Relaxed point defects in ZnMg2As2 (Ibca)

Each is one defect in a periodic cell, named by the atoms that it adds and removes. Nearby atoms may have rearranged, and its site needn't be the most stable one. Unless it was free, the lattice is the bulk crystal's, which may come from another functional.

One As vacancy (As31Mg32Zn16, charge +3), loosely relaxed in r2SCAN+rVV10:
79
Lattice="0 0 -11.7766 0 12.2606 0 12.2747 0 0" pbc="T T T"
As 3.129 5.835 -11.769
As 9.245 0.408 -11.703
As 6.336 3.074 -11.71
Mg 10.321 10.346 -11.532
Mg 4.496 1.453 -10.662
Zn 10.455 2.257 -10.451
Zn 1.408 4.486 -10.419
Zn 7.49 7.705 -10.422
Mg 8.017 4.585 -10.29
Mg 1.964 7.584 -10.332
Zn 4.651 10.526 -10.25
Mg 1.549 10.638 -10.198
Mg 4.702 4.628 -10.113
Mg 10.86 7.499 -10.121
Mg 7.632 1.415 -9.915
As 9.196 9.299 -9.193
As 2.959 2.924 -9.079
As 5.792 0 -8.829
As 0.315 6.134 -8.837
As 6.386 6.117 -8.829
As 3.018 9.298 -8.619
As 9.238 2.95 -8.48
Mg 7.621 10.842 -7.749
Mg 10.875 4.763 -7.536
Mg 4.716 7.607 -7.545
Mg 1.512 1.637 -7.43
Zn 4.616 1.736 -7.432
Mg 1.972 4.677 -7.357
Mg 8.007 7.665 -7.369
Zn 1.424 7.773 -7.269
Zn 7.505 4.54 -7.243
Zn 10.443 9.988 -7.226
Mg 4.495 10.796 -7.007
Mg 10.352 1.921 -6.102
As 9.252 11.861 -5.978
As 3.034 0.343 -5.896
As 5.984 3.097 -5.876
As 9.203 5.926 -5.879
As 3.124 6.423 -5.892
As 6.339 9.182 -5.95
As 0.264 3.247 -5.834
As 12.182 9.15 -5.816
Mg 7.634 1.35 -4.812
Mg 1.698 10.774 -4.708
Mg 4.288 4.627 -4.479
Zn 10.866 4.59 -4.494
Zn 4.82 7.786 -4.519
Mg 10.398 7.703 -4.4
Zn 1.557 1.756 -4.281
Zn 7.656 10.555 -4.349
Mg 7.587 4.656 -4.239
Mg 1.469 7.51 -4.234
Mg 4.59 1.466 -4.134
Mg 10.808 10.878 -4.141
As 9.299 2.865 -3.344
As 3.11 9.197 -3.159
As 6.382 0.001 -2.959
As 5.914 6.13 -2.948
As 12.004 6.139 -2.931
As 0.333 12.259 -2.936
As 3.131 3.047 -2.716
As 9.33 9.4 -2.551
Mg 10.796 1.385 -1.769
Mg 4.593 10.786 -1.773
Mg 1.482 4.745 -1.67
Mg 7.598 7.609 -1.664
Zn 7.643 1.703 -1.556
Zn 1.545 10.503 -1.587
Mg 10.389 4.557 -1.49
Zn 4.826 4.466 -1.374
Mg 4.293 7.624 -1.414
Zn 10.874 7.691 -1.362
Mg 1.698 1.485 -1.163
Mg 7.645 10.909 -1.117
As 12.172 3.109 -0.101
As 9.196 6.327 -0.015
As 0.239 9.056 -0.004
As 6 9.162 -0.036
As 3.044 11.904 -0.008

One As vacancy (As31Mg32Zn16, charge -3), relaxed in r2SCAN+rVV10:
79
Lattice="0 0 -11.7766 0 12.2606 0 12.2747 0 0" pbc="T T T"
As 3.048 5.853 -11.771
As 12.164 9.195 -11.755
As 9.188 0.267 -11.699
As 6.064 3.052 -11.738
As 2.943 11.944 -11.684
Mg 4.331 1.492 -10.464
Mg 7.836 4.651 -10.525
Mg 1.682 7.683 -10.548
Zn 1.432 4.428 -10.309
Zn 7.593 7.895 -10.253
Zn 4.658 10.563 -10.317
Mg 10.535 10.814 -10.277
Zn 11.827 1.151 -10.112
Mg 7.641 1.462 -10.065
Mg 10.741 7.567 -10.101
Mg 4.598 4.666 -10.047
Mg 1.127 10.948 -9.932
As 2.977 9.257 -8.868
As 5.845 0.004 -8.832
As 2.998 3.014 -8.793
As 9.138 3.152 -8.849
As 0.255 6.127 -8.842
As 6.343 6.126 -8.846
As 9.16 9.113 -8.8
Mg 1.218 1.274 -7.698
Mg 10.734 4.714 -7.554
Mg 4.59 7.584 -7.641
Mg 7.654 10.812 -7.62
Zn 11.894 11.065 -7.588
Mg 10.604 1.492 -7.426
Zn 7.576 4.389 -7.391
Zn 1.423 7.811 -7.359
Zn 4.658 1.705 -7.326
Mg 7.834 7.601 -7.169
Mg 4.331 10.781 -7.194
Mg 1.686 4.578 -7.132
As 6.067 9.196 -5.964
As 9.252 12.025 -6.018
As 2.999 0.313 -5.917
As 12.167 3.08 -5.911
As 3.058 6.412 -5.895
As 6.147 3.056 -5.825
As 9.148 5.84 -5.836
As 0.086 9.155 -5.774
Mg 7.969 1.49 -4.632
Mg 4.409 4.626 -4.649
Mg 10.525 7.639 -4.631
Zn 1.382 1.709 -4.479
Zn 7.593 10.573 -4.524
Mg 1.804 10.74 -4.543
Zn 10.798 4.398 -4.37
Zn 4.653 7.832 -4.425
Mg 10.815 10.855 -4.361
Mg 4.669 1.416 -4.244
Mg 1.474 7.563 -4.159
Mg 7.617 4.664 -4.131
As 3.076 3.074 -3.02
As 9.2 9.247 -3.019
As 6.398 12.237 -2.984
As 9.189 3.019 -2.865
As 5.841 6.143 -2.944
As 11.957 6.115 -2.944
As 3.077 9.186 -2.864
As 0.253 12.255 -2.949
Mg 1.47 4.681 -1.722
Mg 7.619 7.61 -1.738
Mg 4.649 10.853 -1.629
Mg 10.804 1.391 -1.545
Zn 4.648 4.437 -1.468
Zn 10.827 7.823 -1.497
Mg 1.803 1.51 -1.353
Zn 7.557 1.606 -1.404
Zn 1.377 10.56 -1.413
Mg 7.944 10.785 -1.287
Mg 10.53 4.606 -1.244
Mg 4.409 7.641 -1.231
As 0.089 3.068 -0.103
As 6.145 9.224 -0.053
As 9.162 6.427 -0.049

One As vacancy (As31Mg32Zn16, charge +1), relaxed in r2SCAN+rVV10:
79
Lattice="0 0 -11.7766 0 12.2606 0 12.2747 0 0" pbc="T T T"
As 6.107 3.006 -11.746
As 0.014 9.205 -11.704
Mg 4.308 1.321 -10.64
Mg 7.881 4.612 -10.521
Mg 1.788 7.657 -10.473
Mg 10.506 10.762 -10.514
Zn 10.811 1.693 -10.306
Zn 1.439 4.449 -10.347
Zn 7.57 7.826 -10.292
Mg 1.611 10.996 -10.301
Zn 4.812 10.453 -10.17
Mg 7.604 1.444 -10.081
Mg 4.657 4.636 -10.097
Mg 10.79 7.535 -10.054
As 3.02 2.961 -8.958
As 12.025 12.235 -8.888
As 5.829 0.026 -8.831
As 9.205 3.087 -8.835
As 0.307 6.141 -8.83
As 6.403 6.104 -8.839
As 9.211 9.198 -8.84
As 3.021 9.316 -8.837
Mg 4.649 7.596 -7.659
Mg 1.446 1.411 -7.588
Mg 10.813 4.71 -7.577
Mg 7.619 10.838 -7.606
Zn 4.658 1.773 -7.376
Zn 10.857 10.555 -7.369
Zn 7.588 4.437 -7.331
Zn 1.395 7.821 -7.317
Mg 10.518 1.511 -7.192
Mg 1.802 4.593 -7.218
Mg 7.902 7.623 -7.18
Mg 4.377 10.799 -7.123
As 6.14 9.196 -5.956
As 3.072 0.358 -5.896
As 0.023 3.065 -5.932
As 9.208 5.833 -5.888
As 3.071 6.456 -5.903
As 9.203 11.974 -5.897
As 6.111 3.081 -5.832
As 0.004 9.21 -5.821
Mg 1.773 10.807 -4.668
Mg 7.894 1.513 -4.593
Mg 4.34 4.606 -4.566
Mg 10.517 7.627 -4.592
Zn 4.748 7.777 -4.483
Zn 1.493 1.744 -4.407
Zn 10.845 4.441 -4.435
Zn 7.552 10.557 -4.423
Mg 4.694 1.417 -4.198
Mg 7.607 4.718 -4.189
Mg 1.503 7.599 -4.152
Mg 10.789 10.852 -4.19
As 0.311 0.004 -2.922
As 9.212 3.082 -2.948
As 5.838 6.14 -2.935
As 12.022 6.119 -2.936
As 9.21 9.207 -2.936
As 3.125 9.327 -2.949
As 6.383 12.235 -2.904
As 3.109 2.971 -2.836
Mg 10.799 1.434 -1.703
Mg 1.483 4.647 -1.678
Mg 7.62 7.555 -1.725
Zn 1.202 10.294 -1.718
Zn 7.584 1.697 -1.483
Zn 10.839 7.821 -1.475
Mg 4.528 11.009 -1.454
Zn 4.696 4.446 -1.431
Mg 10.529 4.619 -1.269
Mg 4.351 7.669 -1.303
Mg 7.889 10.764 -1.272
Mg 1.818 1.347 -1.153
As 9.203 0.315 -0.001
As 0.031 3.01 -0.031
As 3.075 5.851 -0.001
As 9.198 6.445 -0.001
As 6.109 9.211 -0.042

One As vacancy (As31Mg32Zn16, charge -1), loosely relaxed in r2SCAN+rVV10:
79
Lattice="0 0 -11.7766 0 12.2606 0 12.2747 0 0" pbc="T T T"
As 6.129 2.998 -11.753
As 6.134 9.197 -11.722
Mg 4.423 1.265 -10.585
Mg 7.872 4.597 -10.523
Mg 1.754 7.705 -10.538
Mg 10.537 10.701 -10.525
Mg 1.743 11.079 -10.508
Zn 10.824 1.636 -10.309
Zn 1.442 4.436 -10.346
Zn 7.575 7.793 -10.275
Zn 4.786 10.813 -10.292
Mg 7.651 1.435 -10.075
Mg 4.656 4.611 -10.111
Mg 10.818 7.554 -10.15
As 3.043 2.934 -8.954
As 0.318 6.162 -8.864
As 3.049 9.328 -8.926
As 12.072 12.188 -8.921
As 9.237 3.099 -8.85
As 6.396 6.056 -8.814
As 9.249 9.148 -8.805
As 5.983 0.084 -8.67
Mg 4.632 7.605 -7.691
Mg 1.464 1.384 -7.601
Mg 10.828 4.745 -7.607
Mg 7.666 10.79 -7.562
Zn 1.441 7.885 -7.374
Zn 10.887 10.54 -7.364
Zn 4.683 1.758 -7.333
Zn 7.582 4.385 -7.319
Mg 1.82 4.622 -7.255
Mg 10.541 1.492 -7.226
Mg 7.891 7.589 -7.174
Mg 4.402 10.791 -7.195
As 0.029 3.094 -6.007
As 6.129 9.168 -5.975
As 3.058 0.303 -5.9
As 9.202 5.8 -5.885
As 3.068 6.471 -5.906
As 9.213 11.99 -5.892
As 6.102 3.09 -5.776
As 0.019 9.18 -5.809
Mg 7.865 1.482 -4.56
Mg 10.528 7.596 -4.597
Mg 1.746 10.79 -4.573
Zn 1.43 1.745 -4.451
Zn 10.843 4.393 -4.452
Mg 4.321 4.625 -4.548
Zn 4.665 7.893 -4.42
Zn 7.517 10.544 -4.424
Mg 4.663 1.386 -4.206
Mg 7.582 4.742 -4.157
Mg 10.759 10.808 -4.213
Mg 1.52 7.611 -4.102
As 0.182 0.071 -3.085
As 12.021 6.066 -2.955
As 9.167 9.165 -2.97
As 9.181 3.091 -2.941
As 5.803 6.165 -2.93
As 3.121 9.325 -2.88
As 6.318 12.192 -2.876
As 3.09 2.927 -2.831
Mg 10.764 1.419 -1.732
Mg 1.483 4.606 -1.67
Mg 7.577 7.565 -1.667
Zn 7.568 1.642 -1.491
Zn 10.836 7.794 -1.483
Zn 4.69 4.437 -1.447
Zn 1.439 10.792 -1.409
Mg 10.538 4.591 -1.262
Mg 7.84 10.716 -1.27
Mg 1.734 1.22 -1.21
Mg 4.364 7.716 -1.248
Mg 4.321 11.129 -1.25
As 9.205 0.266 -0.01
As 0.04 2.964 -0.035
As 3.071 5.835 -0.002
As 9.185 6.391 -0.014
As 12.248 9.179 -0.031

One As vacancy (As31Mg32Zn16, charge +2, atomic moments summing to 0.2 μB), relaxed in r2SCAN+rVV10:
79
Lattice="0 0 -11.7766 0 12.2606 0 12.2747 0 0" pbc="T T T"
As 9.258 0.375 -11.747
As 6.144 3.049 -11.735
As 0.018 9.22 -11.691
As 3.008 11.93 -11.699
Mg 10.378 10.648 -10.664
Mg 4.378 1.485 -10.506
Zn 10.595 2.142 -10.549
Mg 7.871 4.627 -10.504
Mg 1.803 7.642 -10.479
Zn 7.535 7.755 -10.373
Zn 1.481 4.476 -10.326
Zn 4.684 10.55 -10.295
Mg 7.574 1.424 -10.06
Mg 4.641 4.692 -10.104
Mg 10.819 7.506 -10.076
Mg 1.414 10.828 -9.983
As 3.052 3.043 -8.864
As 9.188 9.187 -8.882
As 9.197 3.066 -8.8
As 0.315 6.134 -8.828
As 6.393 6.127 -8.837
As 3.052 9.219 -8.796
As 5.833 12.258 -8.828
Mg 1.409 1.434 -7.683
Mg 10.822 4.74 -7.582
Mg 4.64 7.558 -7.565
Mg 7.574 10.828 -7.612
Zn 4.686 1.72 -7.365
Zn 7.529 4.521 -7.294
Zn 1.481 7.787 -7.333
Mg 1.802 4.614 -7.178
Mg 7.876 7.621 -7.172
Mg 10.434 1.567 -7.078
Zn 10.566 10.09 -7.104
Mg 4.382 10.774 -7.146
As 3.006 0.33 -5.972
As 0.016 3.04 -5.969
As 6.17 3.042 -5.855
As 9.202 5.841 -5.884
As 3.08 6.413 -5.852
As 6.153 9.195 -5.94
As 9.263 11.894 -5.93
As 0.071 9.17 -5.804
Mg 7.91 1.447 -4.634
Mg 4.423 4.619 -4.611
Mg 10.514 7.642 -4.574
Mg 1.834 10.772 -4.598
Zn 1.478 1.701 -4.441
Zn 10.807 4.418 -4.45
Zn 4.719 7.804 -4.423
Zn 7.557 10.515 -4.396
Mg 4.647 1.419 -4.24
Mg 7.639 4.674 -4.158
Mg 10.869 10.862 -4.155
Mg 1.503 7.522 -4.128
As 6.41 0.003 -2.96
As 9.252 3.006 -2.979
As 3.102 3.061 -2.947
As 5.891 6.131 -2.945
As 11.967 6.126 -2.938
As 3.104 9.201 -2.949
As 9.247 9.259 -2.908
As 0.358 12.257 -2.937
Mg 1.509 4.736 -1.756
Mg 10.87 1.401 -1.736
Mg 7.634 7.591 -1.726
Mg 4.649 10.848 -1.657
Zn 7.559 1.739 -1.512
Zn 4.714 4.443 -1.472
Zn 10.8 7.839 -1.431
Zn 1.483 10.552 -1.448
Mg 1.838 1.492 -1.289
Mg 10.52 4.615 -1.303
Mg 4.42 7.643 -1.282
Mg 7.891 10.828 -1.279
As 0.078 3.084 -0.08
As 3.082 5.854 -0.029
As 9.198 6.411 -0.008
As 6.164 9.231 -0.033

One As vacancy (As31Mg32Zn16, charge -2, atomic moments summing to 0.3 μB), relaxed in r2SCAN+rVV10:
79
Lattice="0 0 -11.7766 0 12.2606 0 12.2747 0 0" pbc="T T T"
As 3.072 5.849 -11.768
As 6.107 2.993 -11.748
As 6.179 9.155 -11.721
Mg 4.295 1.265 -10.641
Mg 1.886 11.151 -10.567
Mg 7.867 4.584 -10.531
Mg 1.755 7.725 -10.525
Mg 10.559 10.707 -10.533
Zn 4.74 10.784 -10.359
Zn 10.827 1.64 -10.31
Zn 1.434 4.438 -10.327
Zn 7.602 7.764 -10.287
Mg 10.828 7.564 -10.156
Mg 7.613 1.425 -10.085
Mg 4.653 4.615 -10.106
As 3.049 2.983 -8.904
As 0.305 6.164 -8.852
As 3.001 9.33 -8.874
As 12.093 12.191 -8.937
As 9.211 3.077 -8.844
As 6.404 6.053 -8.812
As 9.252 9.164 -8.816
As 5.94 0.068 -8.709
Mg 4.625 7.612 -7.708
Mg 1.473 1.393 -7.605
Mg 10.819 4.727 -7.618
Mg 7.653 10.807 -7.578
Zn 1.449 7.896 -7.367
Zn 10.894 10.542 -7.371
Zn 4.694 1.75 -7.342
Zn 7.578 4.38 -7.317
Mg 10.54 1.472 -7.235
Mg 1.806 4.628 -7.234
Mg 7.902 7.597 -7.187
Mg 4.402 10.788 -7.198
As 0.011 3.078 -6.005
As 6.143 9.166 -5.993
As 3.058 0.304 -5.895
As 9.204 5.801 -5.889
As 3.087 6.457 -5.921
As 9.21 11.981 -5.883
As 6.105 3.079 -5.772
As 0.015 9.189 -5.799
Mg 7.848 1.465 -4.552
Mg 4.324 4.631 -4.556
Mg 10.525 7.609 -4.598
Mg 1.754 10.785 -4.557
Zn 10.842 4.391 -4.454
Zn 1.424 1.739 -4.438
Zn 4.668 7.89 -4.439
Zn 7.506 10.544 -4.42
Mg 4.641 1.402 -4.185
Mg 7.589 4.729 -4.159
Mg 10.774 10.823 -4.19
Mg 1.538 7.596 -4.128
As 0.218 0.07 -3.039
As 12.016 6.075 -2.966
As 9.162 9.169 -2.975
As 3.066 2.978 -2.864
As 9.185 3.07 -2.946
As 5.823 6.155 -2.935
As 3.151 9.29 -2.921
As 6.286 12.185 -2.855
Mg 10.785 1.422 -1.715
Mg 1.476 4.628 -1.659
Mg 7.592 7.554 -1.646
Zn 7.554 1.642 -1.485
Zn 4.69 4.438 -1.458
Zn 10.835 7.8 -1.478
Zn 1.486 10.775 -1.393
Mg 10.536 4.59 -1.277
Mg 4.386 7.713 -1.254
Mg 7.831 10.706 -1.266
Mg 4.249 11.097 -1.209
Mg 1.803 1.261 -1.102
As 9.201 0.267 -0.01
As 0.008 3.007 -0.037
As 9.208 6.365 -0.011
As 12.249 9.182 -0.037

One As vacancy (As31Mg32Zn16, charge -4, atomic moments summing to 0.3 μB), loosely relaxed in r2SCAN+rVV10:
79
Lattice="0 0 -11.7766 0 12.2606 0 12.2747 0 0" pbc="T T T"
As 9.173 0.241 -11.659
As 6.059 3.06 -11.728
As 3.05 5.838 -11.732
As 12.165 9.208 -11.733
Mg 4.307 1.486 -10.47
Mg 7.84 4.66 -10.512
Mg 1.663 7.672 -10.538
Zn 4.664 10.567 -10.365
Zn 1.424 4.395 -10.275
Zn 7.596 7.895 -10.268
Mg 10.605 10.855 -10.192
Mg 10.724 7.573 -10.113
Zn 11.977 1.05 -9.977
Mg 7.627 1.459 -10.045
Mg 4.622 4.665 -10.021
Mg 1.32 11.046 -10.015
As 3.016 9.23 -8.904
As 3.039 3.031 -8.77
As 9.056 3.166 -8.797
As 0.221 6.113 -8.838
As 6.349 6.15 -8.846
As 9.141 9.107 -8.807
As 5.816 12.255 -8.833
Zn 11.996 11.168 -7.754
Mg 1.318 1.189 -7.719
Mg 4.606 7.596 -7.652
Mg 7.652 10.82 -7.629
Mg 10.596 1.403 -7.533
Mg 10.704 4.679 -7.536
Zn 7.531 4.421 -7.359
Zn 1.391 7.836 -7.399
Zn 4.659 1.689 -7.29
Mg 7.839 7.607 -7.156
Mg 4.307 10.771 -7.197
Mg 1.656 4.549 -7.128
As 9.152 12.076 -5.995
As 12.141 3.022 -5.942
As 3.042 6.415 -5.944
As 6.06 9.2 -5.949
As 3.052 0.297 -5.827
As 6.108 3.083 -5.788
As 9.144 5.843 -5.809
As 0.078 9.173 -5.801
Mg 7.928 1.521 -4.604
Mg 4.372 4.654 -4.643
Mg 10.528 7.657 -4.63
Zn 1.358 1.689 -4.483
Zn 7.593 10.632 -4.542
Mg 1.787 10.72 -4.521
Zn 10.828 4.375 -4.373
Zn 4.627 7.823 -4.441
Mg 10.789 10.889 -4.445
Mg 4.665 1.455 -4.158
Mg 1.452 7.545 -4.21
Mg 7.616 4.667 -4.099
As 6.417 -0.001 -2.962
As 3.018 3.12 -3.029
As 9.209 9.267 -3.027
As 5.821 6.142 -2.939
As 11.954 6.117 -2.947
As 3.041 9.124 -2.855
As 0.216 12.246 -2.945
As 9.194 3.016 -2.842
Mg 7.622 7.62 -1.77
Mg 1.444 4.698 -1.673
Mg 4.696 10.793 -1.744
Mg 10.791 1.375 -1.483
Zn 4.625 4.42 -1.462
Zn 10.84 7.857 -1.512
Mg 1.773 1.522 -1.36
Zn 7.581 1.6 -1.36
Zn 1.369 10.554 -1.416
Mg 7.955 10.786 -1.282
Mg 10.535 4.607 -1.239
Mg 4.4 7.617 -1.209
As 0.073 3.063 -0.075
As 9.156 6.43 -0.071
As 6.149 9.208 -0.078
As 3.072 11.942 -0.083

One Mg vacancy (As32Mg31Zn16, charge -2), relaxed in r2SCAN+rVV10:
79
Lattice="0 0 -11.7766 0 12.2606 0 12.2747 0 0" pbc="T T T"
As 9.212 0.316 -11.758
As 6.172 3.092 -11.718
As 12.262 9.262 -11.71
Mg 4.364 1.52 -10.521
Mg 7.942 4.638 -10.471
Mg 1.722 7.643 -10.493
Mg 10.542 10.821 -10.436
Zn 10.854 1.699 -10.299
Zn 7.594 7.837 -10.327
Zn 4.695 10.524 -10.309
Zn 1.48 4.443 -10.182
Mg 4.673 4.722 -10.072
Mg 10.77 7.574 -10.121
Mg 7.631 1.462 -10.038
Mg 1.508 10.869 -10.023
As 3.132 3.076 -8.891
As 0.226 6.158 -8.93
As 12.044 0.066 -8.775
As 9.271 3.101 -8.815
As 6.454 6.143 -8.822
As 3.082 9.184 -8.834
As 9.201 9.217 -8.834
As 5.852 12.257 -8.85
Mg 4.622 7.506 -7.572
Mg 7.565 10.808 -7.594
Mg 1.453 1.745 -7.515
Mg 11.026 4.67 -7.489
Zn 4.663 1.747 -7.399
Zn 1.402 7.625 -7.36
Zn 7.632 4.437 -7.345
Zn 10.85 10.575 -7.349
Mg 4.353 10.773 -7.181
Mg 10.466 1.483 -7.105
Mg 7.914 7.644 -7.149
As 3.005 6.315 -5.97
As 3.034 0.338 -5.923
As 6.167 3.039 -5.853
As 9.244 5.824 -5.901
As 0.02 9.178 -5.866
As 6.117 9.188 -5.939
As 9.166 11.911 -5.882
As 12.138 2.977 -5.812
Mg 4.299 4.557 -4.699
Mg 7.935 1.503 -4.58
Mg 10.538 7.625 -4.595
Zn 4.533 7.733 -4.585
Mg 1.758 10.775 -4.63
Zn 1.416 1.707 -4.409
Zn 10.824 4.433 -4.371
Zn 7.561 10.52 -4.429
Mg 4.669 1.391 -4.216
Mg 7.6 4.714 -4.214
Mg 1.519 7.516 -4.248
Mg 10.813 10.813 -4.208
As 5.799 6.126 -3.024
As 3.05 9.216 -2.969
As 6.444 0 -2.931
As 3.098 3.026 -2.915
As 9.17 3.095 -2.887
As 12.013 6.149 -2.907
As 9.215 9.187 -2.942
As 0.275 12.247 -2.927
Mg 7.569 7.537 -1.77
Mg 10.809 1.453 -1.688
Mg 1.507 4.689 -1.674
Mg 4.672 10.817 -1.713
Zn 4.708 4.451 -1.468
Zn 1.452 10.558 -1.466
Zn 7.575 1.718 -1.429
Zn 10.849 7.854 -1.431
Mg 1.768 1.485 -1.26
Mg 4.362 7.634 -1.343
Mg 7.926 10.751 -1.27
Mg 10.544 4.637 -1.247
As 9.162 6.444 -0.054
As 6.141 9.18 -0.079
As 0.036 3.071 -0.029
As 3.09 5.864 -0.003
As 3.081 11.929 -0.014

One interstitial As atom (As33Mg32Zn16, charge +1), relaxed in r2SCAN+rVV10:
81
Lattice="0 0 -11.7766 0 12.2606 0 12.2747 0 0" pbc="T T T"
As 9.241 6.371 -11.729
As 12.247 9.268 -11.713
As 2.914 11.899 -11.661
Mg 7.692 4.678 -10.656
Mg 4.372 1.482 -10.602
Zn 10.831 1.757 -10.514
Mg 1.79 7.68 -10.541
Mg 10.425 10.806 -10.542
Zn 1.409 4.481 -10.443
Zn 7.518 7.784 -10.32
Zn 4.648 10.48 -10.312
Mg 4.566 4.724 -10.186
Mg 7.685 1.463 -10.016
Mg 10.801 7.576 -10.031
Mg 1.316 10.821 -9.925
As 9.36 3.377 -9.185
As 2.989 3.034 -8.985
As 5.803 0.001 -8.936
As 0.331 6.145 -8.88
As 6.329 6.115 -8.857
As 9.142 9.24 -8.908
As 3.016 9.221 -8.788
As 11.688 0.131 -8.722
As 9.587 1.2 -7.768
Mg 7.772 11.123 -7.708
Mg 1.267 1.592 -7.633
Mg 10.92 4.64 -7.579
Zn 4.614 1.708 -7.495
Zn 7.63 4.425 -7.507
Mg 4.636 7.581 -7.544
Mg 1.947 4.72 -7.315
Zn 1.492 7.743 -7.319
Zn 10.738 10.388 -7.269
Mg 7.874 7.682 -7.228
Mg 4.423 10.802 -7.212
As 2.96 0.343 -6.075
As 6.18 2.98 -6.006
As 9.206 5.825 -6.015
As 6.147 9.23 -6.001
As 0.015 9.123 -5.853
As 0.237 3.335 -5.834
As 3.107 6.413 -5.803
As 9.245 11.667 -5.58
Mg 10.771 1.539 -5.201
Mg 7.739 1.334 -4.674
Mg 4.439 4.539 -4.66
Mg 1.798 10.759 -4.735
Mg 10.466 7.59 -4.627
Zn 1.635 1.814 -4.465
Zn 10.863 4.631 -4.463
Zn 4.773 7.841 -4.491
Mg 4.629 1.314 -4.341
Mg 7.638 4.634 -4.345
Zn 7.49 10.389 -4.317
Mg 1.475 7.552 -4.152
Mg 10.954 10.59 -3.979
As 9.307 2.932 -3.188
As 0.333 0.07 -3.078
As 5.92 6.107 -3.037
As 3.084 9.261 -3.023
As 3.228 2.978 -2.915
As 11.965 6.203 -2.874
As 9.177 9.1 -2.893
As 6.326 12.197 -2.95
Mg 1.503 4.647 -1.879
Mg 10.834 1.368 -1.72
Zn 7.535 1.654 -1.552
Mg 7.623 7.458 -1.646
Mg 4.585 10.844 -1.599
Zn 4.737 4.503 -1.503
Zn 1.474 10.519 -1.48
Mg 4.374 7.63 -1.414
Zn 10.769 7.838 -1.354
Mg 1.828 1.457 -1.323
Mg 10.501 4.574 -1.337
Mg 7.859 10.712 -1.29
As 0.056 3.044 -0.185
As 9.149 0.336 -0.078
As 6.103 3.029 -0.06
As 3.015 5.87 -0.143
As 6.096 9.15 -0.074

One interstitial As atom (As33Mg32Zn16, charge +3), relaxed in r2SCAN+rVV10:
81
Lattice="0 0 -11.7766 0 12.2606 0 12.2747 0 0" pbc="T T T"
As 6.223 9.24 -11.772
As 6.105 3.05 -11.72
As 12.189 9.217 -11.673
As 3.06 11.958 -11.695
As 9.276 6.425 -11.648
Mg 7.815 4.675 -10.489
Mg 1.744 7.635 -10.515
Mg 4.379 1.5 -10.379
Mg 10.411 10.784 -10.415
Zn 1.557 4.334 -10.244
Zn 7.636 7.874 -10.238
Zn 4.764 10.535 -10.25
Mg 7.614 1.469 -10.132
Zn 10.729 1.933 -10.134
Mg 4.638 4.734 -10.039
Mg 1.392 10.876 -10.025
Mg 10.818 7.587 -9.913
As 3.032 9.231 -8.855
As 5.933 0.002 -8.805
As 11.911 0.071 -8.814
As 9.083 3.103 -8.778
As 0.348 6.087 -8.815
As 6.376 6.205 -8.82
As 3.104 3.099 -8.698
As 9.22 9.273 -8.698
Mg 10.757 4.749 -7.662
Mg 1.444 1.428 -7.604
Mg 4.61 7.608 -7.58
Mg 7.661 10.925 -7.408
Zn 4.757 1.687 -7.326
Zn 7.469 4.564 -7.316
Zn 1.49 7.841 -7.318
Mg 10.398 1.509 -7.234
Zn 10.872 10.618 -7.239
Mg 4.345 10.796 -7.203
Mg 1.775 4.67 -7.06
Mg 7.821 7.723 -7.116
As 9.192 5.884 -5.974
As 3.02 0.327 -5.872
As 12.158 3.071 -5.888
As 6.082 9.281 -5.896
As 6.108 3.112 -5.848
As 3.068 6.511 -5.811
As 0.064 9.238 -5.787
As 9.346 12.052 -5.624
Mg 10.51 7.65 -4.661
Mg 7.745 1.556 -4.57
Mg 4.437 4.712 -4.634
Mg 1.925 10.686 -4.565
Zn 1.59 1.871 -4.489
Zn 10.751 4.637 -4.445
Zn 4.753 7.833 -4.376
Zn 7.511 10.573 -4.329
Mg 4.648 1.461 -4.198
Mg 7.627 4.772 -4.228
Mg 10.836 1.573 -4.098
Mg 1.466 7.563 -4.086
Mg 10.901 10.657 -4.002
As 3.09 3.184 -3.01
As 9.137 9.116 -2.982
As 6.381 0.046 -2.888
As 0.346 0.083 -2.878
As 9.144 3.125 -2.944
As 5.902 6.161 -2.909
As 11.922 6.171 -2.893
As 3.109 9.168 -2.839
Mg 1.462 4.764 -1.78
Mg 7.659 7.506 -1.584
Mg 4.697 10.846 -1.604
Zn 7.602 1.766 -1.499
Zn 4.74 4.494 -1.45
Zn 10.774 7.832 -1.394
Mg 2.11 1.613 -1.291
Mg 10.468 4.571 -1.258
Zn 1.612 10.346 -1.278
Mg 7.956 10.76 -1.342
Mg 4.449 7.626 -1.183
As 11.816 0.523 -0.526
As 9.351 0.405 -0.159
As 0 3.009 -0.068
As 3.031 5.786 -0.008
